Relaxed structures from a DFT study of S on C's site at the intrinsic stacking fault on (111) in C (Fd-3m)

They can include metastable forms, forms that only their symmetry keeps from distorting, and reference structures, such as a clean host or a free molecule. Many lattices were held, and may come from another functional. Learned potentials proposed many of the starting structures, and made any amorphous part.

A periodic cell with the fault and a point defect at one site (263 C and 1 S atoms), relaxed in r2SCAN:
264
Lattice="7.5537 -4.3611 0 0 8.7223 0 0 0 22.6721" pbc="T T T"
C 6.295 -2.185 1.508
C 2.518 -0.005 1.508
C 5.036 -0.005 1.508
C 1.259 2.176 1.508
C 3.777 2.176 1.508
C 6.296 2.176 1.508
C 0 4.356 1.508
C 2.518 4.355 1.507
C 5.036 4.356 1.508
C 1.259 6.536 1.508
C 3.777 6.536 1.507
C 0 8.718 1.508
C 3.778 -0.733 2.02
C 6.295 -0.732 2.021
C 0 1.449 2.021
C 2.518 1.449 2.022
C 5.037 1.449 2.021
C 1.259 3.629 2.021
C 3.777 3.629 2.021
C 6.295 3.629 2.021
C 0 5.809 2.022
C 2.518 5.807 2.019
C 5.036 5.809 2.022
C 1.259 7.989 2.02
C 7.553 -2.914 3.561
C 3.778 -0.736 3.559
C 6.295 -0.733 3.561
C 2.518 1.446 3.562
C 5.038 1.447 3.561
C 1.259 3.628 3.561
C 3.778 3.628 3.561
C 6.296 3.628 3.561
C 0 5.808 3.563
C 2.518 5.804 3.557
C 5.036 5.808 3.562
C 1.259 7.986 3.559
C 5.037 -1.461 4.075
C 7.552 -1.46 4.073
C 1.257 0.718 4.072
C 3.779 0.718 4.071
C 6.296 0.72 4.076
C 2.518 2.901 4.075
C 5.038 2.901 4.073
C 1.259 5.079 4.076
C 3.777 5.08 4.076
C 6.294 5.081 4.076
C 0 7.261 4.075
C 2.518 7.253 4.066
C 5.037 -1.463 5.617
C 7.551 -1.46 5.612
C 1.256 0.713 5.608
C 3.78 0.712 5.608
C 6.297 0.719 5.619
C 2.518 2.902 5.615
C 5.039 2.901 5.612
C 7.553 2.898 5.617
C 1.259 5.078 5.618
C 3.778 5.079 5.618
C 6.294 5.08 5.619
C 2.518 7.247 5.599
C 6.296 -2.188 6.132
C 2.518 -0.035 6.096
C 5.04 -0.01 6.131
C 1.252 2.174 6.117
C 3.785 2.174 6.117
C 6.294 2.173 6.132
C 0.002 4.353 6.135
C 2.518 4.355 6.136
C 5.035 4.353 6.135
C 7.551 4.351 6.131
C 1.258 6.53 6.128
C 3.779 6.53 6.129
C 2.518 -0.046 7.62
C 6.296 -2.187 7.675
C 5.043 -0.011 7.674
C 1.248 2.179 7.653
C 3.789 2.179 7.653
C 6.294 2.175 7.675
C 0.005 4.354 7.682
C 2.518 4.358 7.682
C 5.032 4.354 7.682
C 7.547 4.35 7.675
C 1.256 6.531 7.673
C 3.781 6.531 7.673
C 2.519 1.399 8.038
C 5.041 -2.911 8.193
C 7.55 -2.918 8.19
C 3.788 -0.744 8.182
C 6.303 -0.733 8.196
C 5.04 1.443 8.19
C 7.55 1.45 8.193
C 1.27 3.634 8.207
C 3.767 3.634 8.207
C 6.287 3.628 8.196
C 2.518 5.817 8.196
C 1.249 7.979 8.182
C 5.056 -2.887 9.738
C 7.528 -2.909 9.743
C 3.811 -0.769 9.738
C 6.309 -0.726 9.742
S 2.519 1.397 9.708
C 5.063 1.452 9.743
C 7.535 1.474 9.738
C 6.282 3.636 9.742
C 2.519 5.833 9.739
C 1.226 7.953 9.738
C 1.257 3.704 9.768
C 3.78 3.704 9.768
C 5.068 -1.468 10.258
C 1.145 0.634 10.293
C 3.892 0.634 10.293
C 6.312 0.728 10.259
C 0.015 2.916 10.271
C 5.022 2.916 10.272
C 7.523 2.893 10.257
C 1.229 5.135 10.26
C 3.808 5.135 10.259
C 6.279 5.089 10.259
C 2.519 7.267 10.262
C 2.518 3.361 10.448
C 6.291 -3.629 11.829
C 2.519 -1.451 11.828
C 5.049 -1.454 11.828
C 1.244 0.713 11.848
C 3.793 0.713 11.847
C 6.3 0.732 11.829
C 0.007 2.915 11.833
C 5.03 2.915 11.834
C 7.542 2.907 11.828
C 2.519 3.041 11.83
C 1.244 5.113 11.83
C 3.793 5.112 11.83
C 2.518 1.436 12.337
C 2.519 5.825 12.348
C 5.044 -2.894 12.356
C 7.551 -2.902 12.354
C 3.786 -0.733 12.355
C 6.298 -0.721 12.351
C 5.04 1.46 12.354
C 7.547 1.467 12.356
C 6.292 3.64 12.351
C 1.247 3.666 12.376
C 3.79 3.666 12.376
C 1.252 7.989 12.355
C 5.04 -2.9 13.917
C 1.258 -0.726 13.915
C 3.779 -0.726 13.915
C 6.295 -0.721 13.915
C 0 1.459 13.916
C 2.518 1.454 13.9
C 5.037 1.459 13.916
C 7.551 1.462 13.917
C 1.252 3.646 13.923
C 3.784 3.646 13.923
C 6.295 3.64 13.915
C 2.518 5.82 13.914
C 6.296 -3.629 14.433
C 2.519 -1.451 14.432
C 5.038 -1.449 14.434
C 7.553 -1.448 14.436
C 1.26 0.73 14.428
C 3.777 0.73 14.428
C 6.295 0.732 14.433
C 2.518 2.914 14.427
C 5.038 2.913 14.435
C 7.553 2.912 14.434
C 1.257 5.096 14.437
C 3.779 5.096 14.437
C 6.295 -3.631 15.971
C 2.518 -1.451 15.971
C 5.037 -1.45 15.972
C 7.553 -1.451 15.972
C 1.26 0.73 15.968
C 3.777 0.73 15.968
C 6.295 0.73 15.971
C 2.518 2.91 15.967
C 5.037 2.91 15.972
C 1.259 5.093 15.972
C 3.777 5.093 15.972
C 0 7.272 15.972
C 3.777 -2.177 16.485
C 6.295 -2.178 16.485
C 0 0.003 16.484
C 2.518 0.003 16.483
C 5.036 0.003 16.484
C 1.259 2.183 16.482
C 3.777 2.183 16.482
C 6.295 2.183 16.485
C 0 4.364 16.485
C 2.518 4.364 16.483
C 5.036 4.364 16.485
C 1.259 6.545 16.485
C 3.777 -2.179 18.024
C 6.295 -2.18 18.024
C 0 0.001 18.024
C 2.518 0.001 18.023
C 5.036 0.001 18.023
C 1.259 2.181 18.023
C 3.777 2.181 18.022
C 6.295 2.181 18.024
C 0 4.362 18.023
C 2.518 4.362 18.023
C 5.036 4.362 18.023
C 1.259 6.543 18.024
C 5.036 -2.907 18.537
C 1.259 -0.726 18.537
C 3.777 -0.726 18.536
C 6.295 -0.726 18.536
C 0 1.454 18.536
C 2.518 1.454 18.536
C 5.036 1.454 18.536
C 1.259 3.635 18.536
C 3.777 3.635 18.536
C 6.295 3.635 18.536
C 0 5.815 18.537
C 2.518 5.815 18.536
C 3.777 -0.728 20.076
C 6.295 -0.728 20.076
C 0 1.453 20.076
C 2.518 1.453 20.075
C 5.036 1.453 20.076
C 1.259 3.633 20.075
C 3.777 3.633 20.075
C 6.295 3.633 20.076
C 0 5.814 20.076
C 2.518 5.814 20.075
C 5.036 5.814 20.076
C 1.259 7.994 20.076
C 5.036 -1.455 20.588
C 1.259 0.725 20.588
C 3.777 0.725 20.588
C 6.295 0.725 20.588
C 0 2.906 20.588
C 2.518 2.906 20.588
C 5.036 2.906 20.588
C 1.259 5.086 20.588
C 3.777 5.086 20.588
C 6.295 5.087 20.588
C 0 7.267 20.588
C 2.518 7.267 20.588
C 5.036 -1.457 22.127
C 1.259 0.724 22.128
C 3.777 0.724 22.128
C 6.295 0.724 22.128
C 0 2.905 22.128
C 2.518 2.904 22.127
C 5.036 2.905 22.128
C 1.259 5.085 22.127
C 3.777 5.085 22.127
C 6.295 5.085 22.128
C 0 7.266 22.127
C 2.518 7.266 22.128
C 6.295 -2.184 22.641
C 2.518 -0.003 22.641
C 5.036 -0.003 22.64
C 1.259 2.177 22.641
C 3.777 2.177 22.641
C 6.295 2.177 22.641
C 0 4.358 22.641
C 2.518 4.357 22.64
C 5.036 4.358 22.641
C 1.259 6.538 22.64
C 3.777 6.538 22.64
C 0 8.719 22.64

A periodic cell with the fault and a point defect at one site (263 C and 1 S atoms), relaxed in r2SCAN:
264
Lattice="7.5537 -4.3611 0 0 8.7223 0 0 0 22.6721" pbc="T T T"
C 3.797 -2.17 1.502
C 6.316 -2.169 1.503
C 0.025 0.014 1.496
C 2.539 0.011 1.502
C 5.057 0.01 1.5
C 1.28 2.193 1.502
C 3.798 2.192 1.501
C 6.318 2.193 1.498
C 0.02 4.373 1.502
C 2.537 4.374 1.5
C 5.059 4.375 1.498
C 1.28 6.554 1.503
C 5.059 -2.895 2.014
C 1.284 -0.712 2.015
C 3.8 -0.717 2.013
C 6.317 -0.715 2.015
C 0.025 1.468 2.015
C 2.54 1.466 2.014
C 5.061 1.465 2.009
C 1.279 3.649 2.013
C 3.8 3.65 2.009
C 6.326 3.652 2.003
C 0.023 5.828 2.014
C 2.54 5.828 2.015
C 5.071 1.471 3.541
C 3.81 3.655 3.541
C 6.337 3.658 3.531
C 5.066 -2.891 3.553
C 1.29 -0.709 3.557
C 3.806 -0.714 3.55
C 6.322 -0.712 3.556
C 0.031 1.472 3.557
C 2.547 1.47 3.553
C 1.285 3.653 3.55
C 0.029 5.832 3.553
C 2.545 5.831 3.556
C 5.091 2.939 4.026
C 6.33 -3.614 4.064
C 2.548 -1.438 4.07
C 5.065 -1.44 4.069
C 1.291 0.745 4.076
C 3.81 0.738 4.054
C 6.325 0.743 4.065
C 0.029 2.925 4.07
C 2.544 2.93 4.054
C 1.286 5.106 4.069
C 3.807 5.106 4.064
C 0.035 7.289 4.064
C 5.105 2.947 5.532
C 6.331 -3.612 5.608
C 2.552 -1.439 5.614
C 5.067 -1.44 5.612
C 1.293 0.746 5.627
C 3.824 0.747 5.583
C 6.328 0.745 5.605
C 0.03 2.929 5.614
C 2.559 2.937 5.583
C 1.287 5.107 5.612
C 3.81 5.107 5.605
C 0.038 7.288 5.608
C 3.869 2.234 6.002
C 3.807 -2.169 6.13
C 6.326 -2.164 6.131
C 0.032 0.018 6.134
C 2.558 0.018 6.128
C 5.067 0.014 6.118
C 1.295 2.205 6.128
C 6.337 2.204 6.104
C 0.026 4.381 6.13
C 2.546 4.381 6.118
C 5.078 4.386 6.104
C 1.289 6.56 6.131
C 3.947 2.279 7.435
C 3.803 -2.19 7.681
C 6.307 -2.168 7.683
C 2.566 -0.072 7.676
C 0.024 0.013 7.684
C 5.054 0.009 7.662
C 6.331 2.197 7.658
C 1.221 2.257 7.676
C 0.005 4.388 7.681
C 2.536 4.372 7.661
C 5.068 4.384 7.658
C 1.276 6.545 7.683
C 5.073 1.477 8.135
C 3.816 3.654 8.135
C 5.052 -2.906 8.191
C 1.268 -0.727 8.214
C 3.805 -0.749 8.203
C 6.301 -0.717 8.194
C 0.005 1.461 8.214
C 6.31 3.643 8.189
C 1.254 3.669 8.203
C 0.009 5.827 8.191
C 2.53 5.815 8.194
S 2.664 1.538 8.316
C 6.266 -0.736 9.743
C 7.522 1.44 9.74
C 4.971 1.452 9.716
C 3.744 3.578 9.717
C 6.269 3.619 9.738
C 2.496 5.793 9.743
C 5.009 5.794 9.74
C 7.511 -2.924 9.775
C 3.749 -0.748 9.76
C 1.227 3.62 9.76
C 1.223 7.966 9.775
C 2.349 1.356 9.976
C 4.998 2.885 10.248
C 5.006 -1.473 10.267
C 7.517 -1.467 10.276
C 3.716 0.692 10.319
C 6.251 0.714 10.251
C 2.457 2.871 10.319
C 7.52 2.879 10.268
C 1.228 5.071 10.267
C 3.744 5.056 10.251
C 6.254 5.072 10.268
C 2.489 7.243 10.276
C 1.151 0.664 10.383
C 5.005 -1.475 11.834
C 7.519 -1.472 11.842
C 6.257 0.709 11.825
C 4.997 2.884 11.825
C 7.516 2.881 11.838
C 1.225 5.072 11.834
C 3.743 5.064 11.825
C 6.253 5.067 11.838
C 2.486 7.247 11.842
C 1.182 0.682 11.901
C 3.743 0.696 11.863
C 2.475 2.893 11.863
C 7.503 -2.928 12.385
C 3.746 -0.752 12.368
C 6.261 -0.745 12.355
C 2.473 1.428 12.388
C 5.002 1.434 12.358
C 7.517 1.433 12.353
C 1.222 3.62 12.368
C 3.743 3.614 12.358
C 6.257 3.612 12.353
C 2.487 5.794 12.355
C 5 5.793 12.353
C 1.216 7.961 12.385
C 7.518 -2.92 13.935
C 3.751 -0.746 13.926
C 6.266 -0.741 13.919
C 2.49 1.437 13.935
C 5.011 1.439 13.921
C 7.526 1.436 13.918
C 1.229 3.621 13.926
C 3.753 3.619 13.92
C 6.268 3.618 13.919
C 2.492 5.796 13.919
C 5.007 5.798 13.918
C 1.231 7.97 13.935
C 5.011 -1.469 14.438
C 7.526 -1.466 14.443
C 1.231 0.71 14.448
C 3.753 0.711 14.442
C 6.27 0.712 14.437
C 2.493 2.894 14.442
C 5.012 2.893 14.437
C 7.527 2.889 14.441
C 1.234 5.074 14.438
C 3.752 5.073 14.437
C 6.266 5.073 14.442
C 2.494 7.25 14.443
C 5.019 -1.465 15.975
C 7.535 -1.463 15.977
C 1.24 0.715 15.979
C 3.761 0.716 15.977
C 6.277 0.716 15.975
C 2.501 2.898 15.977
C 5.018 2.897 15.975
C 7.534 2.895 15.977
C 1.241 5.078 15.975
C 3.76 5.077 15.975
C 6.275 5.076 15.977
C 2.501 7.256 15.977
C 6.279 -2.19 16.489
C 2.503 -0.01 16.489
C 5.021 -0.01 16.488
C 7.538 -0.008 16.488
C 1.243 2.172 16.489
C 3.762 2.171 16.488
C 6.279 2.171 16.489
C 2.502 4.353 16.488
C 5.02 4.351 16.489
C 7.537 4.351 16.489
C 1.243 6.532 16.489
C 3.762 6.531 16.488
C 6.287 -2.186 18.026
C 2.51 -0.005 18.025
C 5.028 -0.005 18.025
C 7.546 -0.005 18.025
C 1.251 2.176 18.025
C 3.769 2.176 18.025
C 6.286 2.175 18.026
C 2.51 4.357 18.025
C 5.027 4.356 18.026
C 7.545 4.356 18.026
C 1.251 6.536 18.025
C 3.769 6.536 18.025
C 7.548 -2.911 18.537
C 3.771 -0.731 18.537
C 6.289 -0.731 18.538
C 5.03 1.45 18.537
C 7.548 1.45 18.538
C 2.513 1.45 18.537
C 1.253 3.631 18.537
C 3.771 3.631 18.537
C 6.289 3.63 18.538
C 2.512 5.811 18.537
C 5.03 5.811 18.538
C 1.253 7.991 18.537
C 5.038 -2.907 20.075
C 1.261 -0.726 20.074
C 3.779 -0.726 20.075
C 6.297 -0.726 20.075
C 0.002 1.454 20.074
C 2.52 1.455 20.074
C 5.038 1.454 20.075
C 1.261 3.635 20.075
C 3.779 3.635 20.075
C 6.297 3.635 20.075
C 0.002 5.816 20.075
C 2.52 5.816 20.075
C 6.299 -3.632 20.586
C 2.522 -1.452 20.586
C 5.04 -1.452 20.587
C 1.264 0.729 20.585
C 3.781 0.729 20.586
C 6.299 0.729 20.586
C 0.004 2.909 20.586
C 2.522 2.91 20.586
C 5.04 2.909 20.586
C 1.263 5.09 20.587
C 3.781 5.09 20.586
C 0.005 7.271 20.586
C 6.307 -3.627 22.123
C 2.53 -1.448 22.124
C 5.048 -1.448 22.124
C 1.272 0.734 22.122
C 3.789 0.733 22.124
C 6.306 0.733 22.123
C 0.012 2.914 22.124
C 2.529 2.914 22.124
C 5.048 2.914 22.123
C 1.27 5.095 22.124
C 3.788 5.094 22.123
C 0.013 7.275 22.123
C 3.79 -2.174 22.636
C 6.309 -2.173 22.636
C 0.017 0.009 22.633
C 2.532 0.008 22.636
C 5.05 0.007 22.636
C 1.273 2.189 22.636
C 3.79 2.188 22.636
C 6.31 2.188 22.634
C 0.013 4.369 22.636
C 2.531 4.369 22.635
C 5.05 4.37 22.634
C 1.273 6.55 22.636

A periodic cell with the fault and a point defect at one site (263 C and 1 S atoms), relaxed in r2SCAN:
264
Lattice="7.5537 -4.3611 0 0 8.7223 0 0 0 22.6721" pbc="T T T"
C 2.518 -0.199 1.271
C 6.274 -2.202 1.512
C 5.037 -0.024 1.492
C 7.549 -0.019 1.514
C 1.175 2.173 1.507
C 3.862 2.173 1.507
C 6.316 2.16 1.512
C 2.518 4.331 1.514
C 5.041 4.341 1.514
C 1.255 6.498 1.488
C 3.781 6.498 1.488
C 0 8.698 1.492
C 7.522 -2.924 2.033
C 3.776 -0.775 1.966
C 6.29 -0.741 2.025
C 5.068 1.437 2.033
C 1.256 3.624 2.045
C 3.781 3.623 2.045
C 6.301 3.621 2.025
C 0.007 5.797 2.022
C 2.518 5.795 2.019
C 5.03 5.797 2.022
C 1.26 7.947 1.966
S 2.518 1.281 2.147
C 1.289 -0.675 3.549
C 3.748 -0.675 3.549
C 5.031 -2.877 3.574
C 7.55 -2.876 3.592
C 6.289 -0.701 3.575
C 5.04 1.485 3.592
C 1.254 3.675 3.608
C 3.783 3.675 3.608
C 6.302 3.66 3.575
C 0.005 5.845 3.574
C 2.518 5.842 3.571
C 2.518 1.635 3.829
C 6.293 -3.603 4.095
C 2.518 -1.413 4.077
C 5.025 -1.412 4.079
C 7.548 -1.42 4.103
C 1.258 0.791 4.148
C 3.779 0.791 4.148
C 6.297 0.758 4.095
C 5.043 2.942 4.103
C 1.256 5.128 4.098
C 3.781 5.128 4.098
C 0.011 7.31 4.08
C 2.518 3.023 4.21
C 6.292 -3.599 5.641
C 2.518 -1.412 5.632
C 5.031 -1.413 5.633
C 7.55 -1.414 5.648
C 6.298 0.763 5.641
C 5.04 2.947 5.648
C 1.259 5.133 5.649
C 3.778 5.133 5.648
C 0.005 7.31 5.633
C 1.25 0.769 5.67
C 3.787 0.769 5.67
C 2.518 2.998 5.713
C 7.55 -4.324 6.164
C 3.777 -2.138 6.151
C 6.291 -2.143 6.152
C 2.518 0.039 6.163
C 5.04 0.037 6.164
C 1.255 2.232 6.181
C 3.781 2.232 6.181
C 6.299 2.218 6.152
C 0 4.4 6.158
C 2.518 4.425 6.196
C 5.036 4.4 6.158
C 1.26 6.584 6.152
C 7.55 -4.33 7.701
C 3.777 -2.144 7.697
C 6.292 -2.148 7.695
C 2.518 0.032 7.7
C 5.04 0.031 7.701
C 1.256 2.218 7.709
C 3.781 2.218 7.709
C 6.298 2.213 7.695
C 0 4.395 7.699
C 2.518 4.412 7.719
C 5.036 4.395 7.699
C 1.26 6.578 7.697
C 5.035 -2.875 8.21
C 7.551 -2.876 8.213
C 1.258 -0.695 8.212
C 3.778 -0.695 8.212
C 6.296 -0.697 8.212
C 2.518 1.486 8.214
C 5.039 1.485 8.213
C 1.258 3.671 8.22
C 3.778 3.671 8.22
C 6.294 3.665 8.212
C 0.001 5.847 8.21
C 2.518 5.855 8.221
C 5.036 -2.883 9.748
C 7.552 -2.884 9.749
C 1.259 -0.703 9.749
C 3.778 -0.703 9.749
C 6.296 -0.704 9.749
C 2.518 1.477 9.75
C 5.038 1.477 9.749
C 6.294 3.657 9.749
C 0.001 5.839 9.748
C 1.258 3.66 9.752
C 3.778 3.66 9.752
C 2.518 5.844 9.754
C 6.294 -3.614 10.265
C 2.518 -1.43 10.268
C 5.036 -1.433 10.265
C 1.258 0.748 10.265
C 3.778 0.748 10.265
C 6.296 0.748 10.265
C 0 2.929 10.267
C 2.518 2.929 10.267
C 5.036 2.929 10.267
C 1.259 5.111 10.268
C 3.777 5.111 10.268
C 0 7.29 10.265
C 6.295 -3.623 11.825
C 2.518 -1.441 11.826
C 5.036 -1.443 11.825
C 1.259 0.738 11.825
C 3.777 0.738 11.825
C 6.295 0.738 11.825
C 0 2.918 11.825
C 2.518 2.919 11.825
C 5.036 2.919 11.825
C 1.259 5.1 11.826
C 3.777 5.1 11.826
C 0 7.28 11.825
C 5.036 -2.899 12.346
C 1.259 -0.718 12.346
C 3.778 -0.718 12.346
C 6.295 -0.718 12.345
C 0 1.462 12.345
C 2.518 1.462 12.345
C 5.036 1.462 12.345
C 1.259 3.643 12.346
C 3.777 3.643 12.346
C 6.295 3.643 12.345
C 0 5.824 12.346
C 2.518 5.824 12.346
C 3.777 -0.728 13.904
C 6.295 -0.728 13.904
C 0 1.452 13.904
C 2.518 1.452 13.904
C 5.036 1.452 13.904
C 1.259 3.633 13.904
C 3.777 3.633 13.904
C 6.295 3.633 13.904
C 0 5.814 13.904
C 2.518 5.813 13.904
C 5.036 5.813 13.904
C 1.259 7.994 13.904
C 5.036 -1.458 14.421
C 1.259 0.723 14.421
C 3.777 0.723 14.421
C 6.295 0.723 14.421
C 0 2.903 14.421
C 2.518 2.902 14.42
C 5.036 2.903 14.421
C 1.259 5.084 14.421
C 3.777 5.084 14.421
C 6.295 5.084 14.421
C 0 7.265 14.421
C 2.518 7.265 14.421
C 5.036 -1.467 15.956
C 1.259 0.714 15.957
C 3.777 0.714 15.956
C 6.295 0.714 15.957
C 0 2.894 15.957
C 2.518 2.893 15.955
C 5.036 2.894 15.957
C 1.259 5.074 15.956
C 3.777 5.074 15.956
C 6.294 5.075 15.957
C 0 7.255 15.956
C 2.518 7.255 15.956
C 6.294 -2.196 16.469
C 2.518 -0.016 16.469
C 5.037 -0.016 16.468
C 1.259 2.164 16.469
C 3.777 2.164 16.469
C 6.295 2.165 16.469
C 0 4.345 16.469
C 2.518 4.342 16.466
C 5.036 4.345 16.469
C 7.553 4.346 16.468
C 1.259 6.525 16.467
C 3.777 6.525 16.467
C 6.294 -2.204 18.006
C 2.518 -0.024 18.005
C 5.037 -0.024 18.005
C 1.258 2.156 18.006
C 3.778 2.156 18.006
C 6.296 2.157 18.006
C 0.001 4.336 18.007
C 2.518 4.332 18.001
C 5.036 4.336 18.007
C 7.552 4.337 18.005
C 1.259 6.515 18.002
C 3.777 6.515 18.002
C 7.551 -2.933 18.517
C 3.779 -0.755 18.513
C 6.296 -0.753 18.52
C 2.518 1.428 18.519
C 5.038 1.428 18.517
C 1.259 3.605 18.52
C 3.777 3.605 18.519
C 6.294 3.608 18.52
C 0.001 5.787 18.518
C 2.518 5.778 18.507
C 5.036 5.787 18.518
C 1.257 7.967 18.513
C 3.779 -0.767 20.045
C 2.518 5.766 20.035
C 1.257 7.955 20.045
C 7.55 -2.94 20.054
C 6.296 -0.76 20.059
C 2.518 1.42 20.057
C 5.04 1.421 20.054
C 1.259 3.597 20.061
C 3.778 3.597 20.061
C 6.294 3.601 20.059
C 0.001 5.78 20.057
C 5.036 5.78 20.057
C 2.518 7.205 20.531
C 5.037 -1.49 20.568
C 7.553 -1.489 20.574
C 1.253 0.691 20.558
C 3.784 0.691 20.558
C 6.298 0.693 20.572
C 2.518 2.869 20.579
C 5.038 2.872 20.574
C 1.259 5.046 20.567
C 3.777 5.046 20.567
C 6.293 5.054 20.572
C -0.001 7.232 20.568
C 2.518 7.187 22.037
C 5.037 -1.494 22.108
C 7.55 -1.492 22.117
C 1.254 0.674 22.087
C 3.783 0.674 22.087
C 6.298 0.691 22.116
C 2.518 2.866 22.13
C 5.041 2.869 22.117
C 1.258 5.043 22.111
C 3.779 5.043 22.111
C 6.292 5.052 22.116
C 0 7.229 22.108
C 2.518 -0.107 22.507
C 6.29 -2.216 22.633
C 5.04 -0.036 22.621
C 1.256 2.135 22.631
C 3.781 2.135 22.631
C 6.3 2.145 22.633
C 0.002 4.324 22.634
C 2.518 4.322 22.637
C 5.035 4.324 22.634
C 7.551 4.325 22.621
C 1.259 6.491 22.607
C 3.778 6.491 22.607
